Relaxed point defects in Cu2ZnSiTe3S (Cm)

Each is one defect in a periodic cell, named by the atoms that it adds and removes. Nearby atoms may have rearranged, and its site needn't be the most stable one. Unless it was free, the lattice is the bulk crystal's, which may come from another functional.

Co in place of one Si atom (CoCu12S6Si5Te18Zn6, charge +1, atomic moments summing to 1.9 μB), loosely relaxed in r2SCAN:
48
Lattice="-3.9901 -8.2367 5.7611 3.9901 -8.2367 -5.7611 8.2353 -4.1183 5.7612" pbc="T T T"
S 3.972 -8.227 -4.424
Te 6.067 -10.353 -1.54
Te 2.011 -10.189 -1.544
Te 2.057 -6.286 -1.539
Cu 4.066 -14.208 0.007
Cu 4.016 -10.513 -0.008
Cu -0.001 -10.127 0.026
Cu 8.092 -10.073 -0.004
Cu 0.031 -6.352 0.01
Cu 4.048 -5.967 0.018
Cu 0.039 -1.77 -0.035
Te 4.237 -16.476 1.214
Te 0.175 -12.408 1.203
Te 8.27 -12.359 1.197
Te 4.263 -8.245 1.228
Te 0.164 -4.066 1.196
S 4.012 -12.359 1.336
S -0.06 -8.235 1.337
S 4.023 -4.105 1.341
S 8.117 -8.245 1.362
Zn 1.935 -16.471 2.619
Zn 6.051 -12.356 2.609
Co 10.404 -12.355 2.592
Si 6.332 -16.474 2.68
Si 2.27 -12.367 2.676
Si -1.806 -8.241 2.656
Zn 1.97 -8.247 2.658
Si 6.362 -8.249 2.687
Si 2.264 -4.114 2.66
Te 6.176 -18.464 4.247
Te 6.2 -14.464 4.23
Te 2.109 -14.368 4.236
Te 2.145 -10.364 4.224
Te 6.224 -10.254 4.237
Te -1.919 -10.238 4.208
Te -1.929 -6.239 4.198
Te 6.202 -6.249 4.241
Te 2.1 -6.113 4.216
Cu 8.265 -18.818 5.713
Cu 4.119 -6.403 5.748
Cu 4.15 -14.638 5.773
Cu 0.102 -10.499 5.762
Cu 4.174 -10.056 5.771
Te 4.317 -12.347 6.975
S 4.108 -8.219 7.124
Zn 2.052 -12.357 8.444
Zn 6.169 -16.531 8.461
Zn 6.147 -8.182 8.457

Co in place of one Si atom (CoCu12S6Si5Te18Zn6, charge +3), loosely relaxed in r2SCAN:
48
Lattice="-3.9901 -8.2367 5.7611 3.9901 -8.2367 -5.7611 8.2353 -4.1183 5.7612" pbc="T T T"
S 4.017 -8.227 -4.306
Te 1.991 -10.102 -1.637
Te 2.047 -6.356 -1.637
Te 6.083 -10.359 -1.506
Cu 0.064 -14.746 -0.005
Cu 4.091 -14.202 0.028
Cu 3.987 -10.499 -0.043
Cu 0.015 -10.098 -0.006
Cu 8.108 -10.086 0.031
Cu 0.042 -6.358 -0.017
Cu 4.02 -5.968 -0.025
Cu 0.015 -1.707 0.004
Te 4.241 -16.494 1.216
Te 0.182 -12.383 1.197
Te 4.249 -8.238 1.214
Te 0.176 -4.069 1.184
Te 8.289 -12.373 1.283
S 3.996 -12.334 1.321
S -0.05 -8.221 1.337
S 4.014 -4.121 1.332
S 8.103 -8.253 1.377
Co 10.405 -12.352 2.525
Zn 5.987 -12.365 2.636
Zn 2.026 -16.453 2.681
Si 6.334 -16.51 2.706
Si 2.263 -12.349 2.677
Si 6.342 -8.259 2.689
Si -1.796 -8.232 2.658
Zn 1.993 -8.227 2.654
Zn 6.025 -4.154 2.684
Si 2.266 -4.098 2.66
Te 6.196 -14.481 4.238
Te 2.141 -10.347 4.226
Te 6.226 -10.268 4.231
Te -1.935 -10.222 4.236
Te -1.913 -6.225 4.23
Te 2.112 -6.091 4.236
Te 6.195 -18.509 4.285
Te 2.114 -14.34 4.268
Te 6.185 -6.273 4.263
Cu 4.157 -14.64 5.795
Cu 0.1 -10.517 5.756
Cu 4.168 -10.067 5.769
Cu 4.109 -6.424 5.798
Te 4.312 -12.345 6.995
S 4.114 -8.247 7.152
Zn 6.165 -16.508 8.446
Zn 6.176 -8.178 8.448

Co in place of one Si atom (CoCu12S6Si5Te18Zn6, charge -3, atomic moments summing to 1.9 μB), loosely relaxed in r2SCAN:
48
Lattice="-3.9901 -8.2367 5.7611 3.9901 -8.2367 -5.7611 8.2353 -4.1183 5.7612" pbc="T T T"
S 4.117 -8.227 -4.562
Co 2.332 -8.245 -3.238
Te 6.087 -10.335 -1.552
Te 2.028 -10.139 -1.534
Te 2.038 -6.35 -1.528
Cu 0.034 -14.6 -0.026
Cu 4.066 -14.21 -0.002
Cu 4.001 -10.551 -0.022
Cu 0.022 -10.115 -0.007
Cu 0.033 -6.364 -0.004
Cu 4.017 -5.916 -0.017
Cu 0.041 -1.863 -0.012
Cu 8.08 -10.143 0.054
Te 4.255 -16.47 1.247
Te 0.102 -12.375 1.238
Te 4.243 -8.239 1.17
Te 0.149 -4.099 1.23
Te 8.276 -12.361 1.288
S -0.06 -8.24 1.28
S 4.003 -12.37 1.359
S 8.083 -8.252 1.362
S 4.047 -4.093 1.359
Zn 1.894 -16.476 2.608
Si 2.231 -12.386 2.646
Zn 6.074 -12.373 2.593
Zn 1.949 -8.223 2.594
Si 6.374 -16.474 2.676
Si -1.78 -8.242 2.658
Si 6.326 -8.246 2.678
Si 2.259 -4.086 2.661
Zn 10.145 -16.346 2.781
Zn 10.116 -8.378 2.793
Te 6.189 -14.489 4.242
Te 2.109 -14.359 4.233
Te 2.129 -10.36 4.186
Te -1.936 -10.255 4.178
Te 6.195 -10.246 4.238
Te -1.933 -6.229 4.171
Te 2.117 -6.121 4.184
Te 6.177 -18.449 4.279
Te 6.191 -6.252 4.263
Cu 4.136 -14.644 5.782
Cu 0.088 -10.488 5.752
Cu 4.149 -10.065 5.767
Cu 4.112 -6.338 5.802
Te 4.309 -12.355 6.989
S 4.138 -8.225 7.11
Zn 2.048 -12.343 8.493

Co in place of one Si atom (CoCu12S6Si5Te18Zn6, charge -2, atomic moments summing to 2.7 μB), relaxed in r2SCAN:
48
Lattice="-3.9901 -8.2367 5.7611 3.9901 -8.2367 -5.7611 8.2353 -4.1183 5.7612" pbc="T T T"
S 4.018 -8.232 -4.509
Co 2.224 -8.241 -3.141
Te 6.093 -10.331 -1.562
Te 2.037 -10.207 -1.519
Te 2.048 -6.278 -1.514
Cu 0.036 -14.626 -0.026
Cu 4.071 -14.206 -0.009
Cu 4.038 -10.54 -0.009
Cu 0.015 -10.127 0.008
Cu 8.095 -10.114 0.025
Cu 0.019 -6.358 0.002
Cu 4.043 -5.922 0.002
Cu 0.034 -1.843 -0.018
Te 4.25 -16.472 1.226
Te 0.14 -12.385 1.238
Te 8.265 -12.358 1.235
Te 4.251 -8.237 1.18
Te 0.147 -4.094 1.223
S -0.063 -8.242 1.297
S 4.024 -12.372 1.352
S 8.097 -8.245 1.352
S 4.045 -4.094 1.361
Zn 1.885 -16.473 2.59
Zn 6.082 -12.367 2.614
Zn 1.961 -8.231 2.612
Si 6.357 -16.476 2.675
Si 2.26 -12.382 2.658
Si -1.781 -8.238 2.659
Si 6.342 -8.243 2.674
Si 2.26 -4.093 2.659
Zn 10.123 -8.325 2.752
Te 6.203 -14.487 4.237
Te 2.112 -14.366 4.229
Te 2.127 -10.361 4.196
Te -1.937 -10.241 4.187
Te 6.199 -10.242 4.235
Te -1.936 -6.231 4.177
Te 2.117 -6.122 4.186
Te 6.193 -18.451 4.27
Te 6.195 -6.256 4.256
Cu 4.142 -14.639 5.769
Cu 0.085 -10.498 5.755
Cu 4.147 -10.076 5.765
Cu 4.115 -6.363 5.78
Te 4.32 -12.358 6.986
S 4.113 -8.231 7.103
Zn 2.055 -12.348 8.486
Zn 6.142 -8.148 8.494

Co in place of one Si atom (CoCu12S6Si5Te18Zn6, atomic moments summing to 1.1 μB), loosely relaxed in r2SCAN:
48
Lattice="-3.9901 -8.2367 5.7611 3.9901 -8.2367 -5.7611 8.2353 -4.1183 5.7612" pbc="T T T"
S 3.974 -8.236 -4.482
Co 2.217 -8.236 -3.155
Te 6.074 -10.348 -1.554
Te 2.018 -10.197 -1.542
Te 2.068 -6.283 -1.53
Cu 0.037 -14.663 -0.052
Cu 4.07 -14.209 0.002
Cu 4.026 -10.517 -0.004
Cu 0.013 -10.125 0.023
Cu 8.099 -10.091 -0.006
Cu 0.041 -6.354 0.009
Cu 4.065 -5.957 0.018
Cu 0.049 -1.816 -0.045
Te 4.244 -16.474 1.212
Te 0.183 -12.395 1.208
Te 8.293 -12.348 1.202
Te 4.266 -8.243 1.22
Te 0.17 -4.085 1.208
S 4.036 -12.362 1.339
S -0.05 -8.236 1.333
S 8.112 -8.243 1.349
S 4.033 -4.103 1.347
Zn 1.907 -16.471 2.594
Zn 6.087 -12.359 2.617
Si -1.799 -8.246 2.649
Si 6.342 -16.473 2.671
Si 2.286 -12.366 2.672
Si 6.366 -8.251 2.682
Zn 10.15 -8.31 2.696
Zn 1.978 -8.246 2.656
Si 2.272 -4.119 2.664
Te 6.187 -18.461 4.242
Te 6.208 -14.471 4.232
Te 2.12 -14.369 4.223
Te 2.149 -10.364 4.222
Te -1.911 -10.25 4.196
Te 6.222 -10.247 4.239
Te 6.205 -6.253 4.239
Te -1.921 -6.239 4.187
Te 2.112 -6.12 4.215
Cu 4.155 -14.635 5.762
Cu 0.103 -10.499 5.761
Cu 4.177 -10.065 5.771
Cu 4.13 -6.37 5.762
Te 4.323 -12.35 6.973
S 4.107 -8.218 7.108
Zn 2.065 -12.359 8.449
Zn 6.137 -8.182 8.454

Co in place of one Si atom (CoCu12S6Si5Te18Zn6, charge +2, atomic moments summing to 0.8 μB), loosely relaxed in r2SCAN:
48
Lattice="-3.9901 -8.2367 5.7611 3.9901 -8.2367 -5.7611 8.2353 -4.1183 5.7612" pbc="T T T"
S 4.008 -8.238 -4.336
Te 1.992 -10.106 -1.639
Te 2.049 -6.357 -1.633
Te 6.084 -10.371 -1.51
Cu 0.041 -14.723 0.001
Cu 4.077 -14.204 0.014
Cu 3.986 -10.497 -0.043
Cu 0.019 -10.102 -0.008
Cu 8.107 -10.095 0.033
Cu 0.046 -6.356 -0.018
Cu 4.019 -5.97 -0.021
Cu 0.04 -1.751 0.011
Te 4.247 -16.483 1.22
Te 0.178 -12.381 1.202
Te 4.238 -8.238 1.219
Te 0.178 -4.086 1.2
Te 8.293 -12.364 1.295
S 3.996 -12.338 1.318
S -0.052 -8.224 1.337
S 4.021 -4.122 1.336
S 8.094 -8.249 1.374
Co 10.418 -12.348 2.533
Zn 5.986 -12.358 2.638
Zn 2.01 -16.473 2.665
Si 6.336 -16.492 2.702
Si 2.264 -12.354 2.677
Si -1.796 -8.238 2.659
Zn 1.977 -8.233 2.668
Si 6.337 -8.248 2.691
Si 2.271 -4.116 2.666
Te 6.196 -14.469 4.239
Te 2.147 -10.354 4.229
Te 6.225 -10.257 4.232
Te -1.923 -10.234 4.235
Te -1.929 -6.234 4.224
Te 2.122 -6.1 4.246
Te 6.189 -18.488 4.277
Te 2.112 -14.354 4.252
Te 6.206 -6.255 4.261
Cu 4.15 -14.637 5.79
Cu 0.11 -10.51 5.767
Cu 4.174 -10.066 5.776
Cu 4.134 -6.395 5.791
Te 4.317 -12.348 6.989
S 4.109 -8.231 7.14
Zn 2.047 -12.369 8.447
Zn 6.155 -16.509 8.451
Zn 6.154 -8.19 8.451

Cr in place of one Si atom (CrCu12S6Si5Te18Zn6, charge +2, atomic moments summing to 1.8 μB), loosely relaxed in r2SCAN:
48
Lattice="-3.9901 -8.2367 5.7611 3.9901 -8.2367 -5.7611 8.2353 -4.1183 5.7612" pbc="T T T"
S 4.167 -8.223 -4.42
Te 2.018 -10.203 -1.562
Te 2.057 -6.258 -1.554
Te 6.077 -10.364 -1.526
Cu 0.025 -14.693 -0.037
Cu 4.068 -14.2 0.005
Cu 4.027 -10.521 -0.006
Cu 0.005 -10.101 0.017
Cu 8.092 -10.06 0.008
Cu 0.018 -6.37 -0.002
Cu 4.065 -5.938 0.015
Te 0.157 -12.382 1.2
Te 8.125 -12.375 1.185
Te 4.24 -8.237 1.212
Te 0.17 -4.086 1.189
S 3.974 -12.358 1.336
S -0.06 -8.229 1.337
S 8.103 -8.242 1.373
S 4.022 -4.104 1.355
Cr 10.432 -12.352 2.465
Zn 5.955 -12.367 2.649
Zn 2.095 -16.469 2.681
Si 6.363 -16.486 2.688
Si 2.237 -12.354 2.679
Si 6.34 -8.255 2.686
Si -1.808 -8.234 2.658
Zn 1.965 -8.247 2.652
Si 2.257 -4.111 2.66
Te 6.202 -14.48 4.239
Te 2.132 -10.353 4.23
Te 6.212 -10.261 4.235
Te -1.936 -10.22 4.218
Te 6.18 -6.255 4.245
Te -1.928 -6.236 4.208
Te 2.094 -6.115 4.207
Te 6.177 -18.478 4.26
Te 2.122 -14.346 4.259
Cu 4.099 -6.439 5.748
Cu 8.241 -5.88 5.742
Cu 4.159 -14.645 5.786
Cu 0.08 -10.519 5.755
Cu 4.164 -10.064 5.765
Te 4.314 -12.349 6.973
Te 0.293 -8.246 6.963
S 4.128 -8.241 7.128
Zn 2.057 -12.363 8.443
Zn 6.172 -8.209 8.445
Zn 6.154 -16.489 8.453

Cr in place of one Si atom (CrCu12S6Si5Te18Zn6, atomic moments summing to 1.8 μB), loosely relaxed in r2SCAN:
48
Lattice="-3.9901 -8.2367 5.7611 3.9901 -8.2367 -5.7611 8.2353 -4.1183 5.7612" pbc="T T T"
S 4.143 -8.238 -4.484
Te 6.087 -10.361 -1.54
Te 2.007 -10.218 -1.547
Te 2.043 -6.239 -1.54
Cu 0.034 -14.645 -0.031
Cu 4.063 -14.213 -0.002
Cu 4.029 -10.516 -0.007
Cu -0.008 -10.124 0.026
Cu 8.099 -10.086 0.01
Cu 0.006 -6.348 0.015
Cu 4.054 -5.951 0.013
Cu 0.035 -1.829 -0.027
Te 0.163 -12.381 1.223
Te 8.161 -12.366 1.205
Te 4.238 -8.24 1.213
Te 0.166 -4.092 1.214
S 3.994 -12.362 1.327
S -0.06 -8.234 1.323
S 4.032 -4.107 1.347
S 8.09 -8.239 1.358
Cr 10.459 -12.347 2.499
Zn 2.043 -16.472 2.65
Si 6.356 -16.483 2.688
Si 2.257 -12.364 2.675
Zn 5.973 -12.36 2.656
Si -1.798 -8.239 2.654
Zn 1.957 -8.244 2.655
Si 6.336 -8.243 2.681
Si 2.269 -4.117 2.662
Te 6.194 -14.478 4.242
Te 2.118 -14.354 4.24
Te 2.133 -10.363 4.221
Te -1.927 -10.233 4.205
Te 6.204 -10.239 4.24
Te -1.931 -6.235 4.188
Te 2.105 -6.117 4.208
Te 6.187 -18.47 4.266
Te 6.197 -6.252 4.253
Cu 4.145 -14.63 5.782
Cu 0.09 -10.508 5.761
Cu 4.157 -10.077 5.774
Cu 4.113 -6.398 5.759
Te 4.32 -12.353 6.984
Te 0.289 -8.243 6.972
S 4.111 -8.233 7.114
Zn 6.141 -8.199 8.446
Zn 6.137 -16.491 8.451
Zn 2.055 -12.357 8.456

Cr in place of one Si atom (CrCu12S6Si5Te18Zn6, charge -2, atomic moments summing to 3.2 μB), relaxed in r2SCAN:
48
Lattice="-3.9901 -8.2367 5.7611 3.9901 -8.2367 -5.7611 8.2353 -4.1183 5.7612" pbc="T T T"
S 4.21 -8.207 -4.637
Cr 2.359 -8.254 -3.205
Te 6.073 -10.323 -1.569
Te 1.993 -10.195 -1.447
Te 2.039 -6.297 -1.438
Cu 4.065 -14.204 -0.011
Cu 4.031 -10.539 0.007
Cu 8.07 -10.118 0.026
Cu -0.013 -6.359 0.034
Cu 4.052 -5.924 0.04
Te 4.286 -16.467 1.22
Te 0.121 -12.383 1.25
Te 8.204 -12.376 1.213
Te 4.255 -8.241 1.2
Te 0.14 -4.082 1.226
S -0.085 -8.241 1.309
S 4.004 -12.374 1.354
S 8.103 -8.261 1.367
S 4.046 -4.079 1.363
Zn 1.958 -16.46 2.59
Zn 6.057 -12.373 2.608
Zn 1.945 -8.232 2.606
Si 6.376 -16.472 2.675
Si 2.248 -12.385 2.666
Si 6.345 -8.256 2.687
Si -1.806 -8.241 2.661
Si 2.259 -4.086 2.658
Zn 10.128 -8.376 2.759
Te 6.178 -14.491 4.238
Te 2.107 -14.367 4.239
Te 2.129 -10.361 4.194
Te -1.929 -10.26 4.171
Te 6.192 -10.252 4.24
Te -1.922 -6.215 4.154
Te 2.102 -6.123 4.169
Te 6.168 -18.448 4.267
Te 6.185 -6.257 4.253
Cu 8.271 -18.686 5.685
Cu 0.086 -10.489 5.748
Cu 8.266 -5.982 5.712
Cu 4.135 -14.654 5.788
Cu 8.194 -14.241 5.802
Cu 4.148 -10.071 5.77
Cu 4.1 -6.379 5.757
Te 4.302 -12.36 6.986
S 4.137 -8.227 7.106
Zn 2.052 -12.345 8.488
Zn 6.148 -8.111 8.502

Cr in place of one Si atom (CrCu12S6Si5Te18Zn6, charge -4, atomic moments summing to 3.2 μB), loosely relaxed in r2SCAN:
48
Lattice="-3.9901 -8.2367 5.7611 3.9901 -8.2367 -5.7611 8.2353 -4.1183 5.7612" pbc="T T T"
S 4.191 -8.188 -4.667
Cr 2.318 -8.314 -3.257
Te 6.088 -10.315 -1.585
Te 2.068 -10.287 -1.47
Te 2.072 -6.261 -1.526
Cu 0.097 -14.565 -0.135
Cu 4.048 -14.209 -0.012
Cu 4.076 -10.585 0.02
Cu 0.053 -10.123 0.031
Cu 0.07 -6.365 -0.013
Cu 4.042 -5.932 0.009
Cu 0.037 -1.857 -0.042
Cu 8.072 -10.089 0.059
Te 4.267 -16.468 1.242
Te 0.138 -12.391 1.234
Te 8.142 -12.345 1.247
Te 4.355 -8.254 1.188
S 0.256 -8.231 1.247
Te 0.084 -4.088 1.203
S 3.929 -4.089 1.347
S 4.023 -12.394 1.398
S 8.133 -8.242 1.409
Zn 1.896 -16.456 2.568
Zn 2.118 -8.227 2.59
Si 2.17 -4.091 2.646
Si 6.343 -16.465 2.729
Si 2.238 -12.378 2.667
Zn 6.038 -12.363 2.694
Si 6.382 -8.245 2.731
Zn 5.864 -4.104 2.698
Zn 10.19 -8.283 2.816
Te -1.943 -10.172 4.13
Te -1.879 -6.289 4.092
Te 2.108 -14.379 4.217
Te 2.109 -10.344 4.186
Te 2.108 -6.118 4.176
Te 6.157 -18.458 4.304
Te 6.189 -14.473 4.327
Te 6.176 -10.248 4.323
Te 6.147 -6.241 4.291
Cu 0.023 -10.481 5.73
Cu 4.099 -14.623 5.831
Cu 4.088 -10.107 5.826
Cu 4.076 -6.366 5.831
Te 4.017 -12.362 7.035
S 4.092 -8.231 7.146
Si 6.535 -12.366 8.161
Zn 6.133 -8.189 8.528

Cr in place of one Si atom (CrCu12S6Si5Te18Zn6, charge -3, atomic moments summing to 3.8 μB), relaxed in r2SCAN:
48
Lattice="-3.9901 -8.2367 5.7611 3.9901 -8.2367 -5.7611 8.2353 -4.1183 5.7612" pbc="T T T"
S 4.186 -8.211 -4.664
Cr 2.321 -8.288 -3.226
Te 6.078 -10.312 -1.566
Te 2.019 -10.251 -1.419
Te 2.036 -6.276 -1.442
Cu 0.068 -14.571 -0.096
Cu 4.076 -14.212 -0.01
Cu 4.051 -10.57 0.027
Cu 8.086 -10.098 0.012
Cu 0.003 -6.351 0.043
Cu 4.048 -5.913 0.032
Cu 0.049 -1.879 -0.042
Cu -0.022 -10.15 0.054
Te 4.259 -16.465 1.239
Te 8.183 -12.352 1.206
Te 4.25 -8.246 1.188
Te 0.13 -4.076 1.243
Te 0.104 -12.409 1.266
S -0.074 -8.249 1.291
S 4.008 -12.396 1.38
S 8.099 -8.251 1.368
S 4.055 -4.07 1.366
Zn 1.883 -16.468 2.585
Zn 6.056 -12.363 2.619
Zn 1.945 -8.226 2.587
Si 6.37 -16.467 2.668
Si 2.233 -12.396 2.665
Si -1.793 -8.241 2.657
Si 6.336 -8.247 2.683
Si 2.256 -4.074 2.656
Zn 10.124 -16.334 2.751
Zn 10.114 -8.377 2.791
Te -1.901 -6.213 4.132
Te 6.195 -14.489 4.243
Te 2.105 -14.374 4.243
Te 2.13 -10.357 4.184
Te -1.922 -10.255 4.157
Te 2.112 -6.124 4.162
Te 6.189 -18.443 4.268
Te 6.196 -10.24 4.251
Te 6.196 -6.245 4.254
Cu 0.089 -10.479 5.744
Cu 4.141 -14.649 5.782
Cu 4.141 -10.071 5.77
Cu 4.106 -6.363 5.764
Te 4.302 -12.358 6.986
S 4.135 -8.221 7.1
Zn 2.049 -12.335 8.486

Cr in place of one Si atom (CrCu12S6Si5Te18Zn6, charge -1, atomic moments summing to 2.6 μB), loosely relaxed in r2SCAN:
48
Lattice="-3.9901 -8.2367 5.7611 3.9901 -8.2367 -5.7611 8.2353 -4.1183 5.7612" pbc="T T T"
S 4.266 -8.226 -4.478
Te 2.014 -10.193 -1.559
Te 6.107 -10.363 -1.542
Te 2.032 -6.27 -1.549
Cu 0.029 -14.641 -0.008
Cu 4.069 -14.205 -0.005
Cu 4.017 -10.506 -0.027
Cu 8.101 -10.112 0.045
Cu 4.032 -5.944 -0.015
Cu 0.028 -1.819 0.007
Te 0.135 -12.355 1.209
Te 8.092 -12.38 1.247
Te 4.244 -8.229 1.203
Te 0.175 -4.112 1.202
S 3.961 -12.35 1.321
S -0.068 -8.232 1.318
S 4.04 -4.115 1.344
S 8.073 -8.244 1.37
Cr 10.487 -12.347 2.393
Zn 1.956 -8.237 2.631
Zn 2.112 -16.469 2.673
Si 6.385 -16.481 2.7
Si 2.23 -12.365 2.664
Zn 5.924 -12.37 2.665
Zn 10.113 -8.292 2.718
Si -1.802 -8.238 2.657
Si 6.323 -8.247 2.696
Si 2.274 -4.112 2.661
Te 2.123 -14.339 4.243
Te 2.123 -10.359 4.205
Te -1.934 -10.236 4.206
Te 6.17 -10.24 4.249
Te -1.929 -6.233 4.19
Te 2.112 -6.123 4.194
Te 6.185 -18.477 4.276
Te 6.174 -14.49 4.25
Te 6.197 -6.244 4.264
Cu 8.244 -10.493 5.745
Cu 4.137 -14.639 5.797
Cu 8.238 -14.211 5.752
Cu 0.087 -10.512 5.76
Cu 4.134 -10.077 5.783
Cu 4.115 -6.394 5.773
Te 4.309 -12.357 6.99
Te 0.336 -8.241 6.968
S 4.136 -8.239 7.122
Zn 2.05 -12.355 8.466
Zn 6.168 -8.175 8.467

Cr in place of one Si atom (CrCu12S6Si5Te18Zn6, charge +1, atomic moments summing to 1 μB), relaxed in r2SCAN:
48
Lattice="-3.9901 -8.2367 5.7611 3.9901 -8.2367 -5.7611 8.2353 -4.1183 5.7612" pbc="T T T"
S 4.172 -8.219 -4.434
Te 2.015 -10.188 -1.561
Te 2.066 -6.291 -1.555
Te 6.078 -10.363 -1.526
Cu 0.026 -14.676 -0.031
Cu 4.064 -14.202 0.003
Cu 4.018 -10.518 -0.016
Cu 0.001 -10.114 0.014
Cu 8.096 -10.077 0.018
Cu 0.03 -6.359 -0.006
Cu 4.052 -5.959 0.018
Cu 0.007 -1.775 -0.007
Te 0.136 -12.385 1.217
Te 8.145 -12.373 1.209
Te 4.241 -8.245 1.21
Te 0.167 -4.083 1.2
S 3.978 -12.357 1.333
S -0.06 -8.231 1.319
S 4.03 -4.105 1.342
S 8.103 -8.245 1.369
Cr 10.436 -12.363 2.465
Zn 5.959 -12.364 2.645
Zn 1.959 -8.25 2.646
Zn 2.085 -16.463 2.676
Si 6.368 -16.477 2.687
Si 2.237 -12.358 2.671
Zn 10.128 -8.273 2.715
Si -1.798 -8.239 2.654
Si 6.341 -8.248 2.684
Si 2.268 -4.109 2.654
Te 6.197 -14.476 4.239
Te 2.132 -10.359 4.224
Te 6.218 -10.252 4.238
Te -1.943 -10.23 4.215
Te -1.936 -6.236 4.193
Te 2.099 -6.113 4.2
Te 6.179 -18.471 4.263
Te 2.112 -14.341 4.258
Te 6.191 -6.257 4.252
Cu 4.104 -6.42 5.747
Cu 4.15 -14.641 5.788
Cu 0.083 -10.506 5.757
Cu 4.166 -10.064 5.765
Te 4.315 -12.348 6.979
Te 0.296 -8.241 6.971
S 4.129 -8.231 7.119
Zn 2.05 -12.364 8.451
Zn 6.163 -8.193 8.451
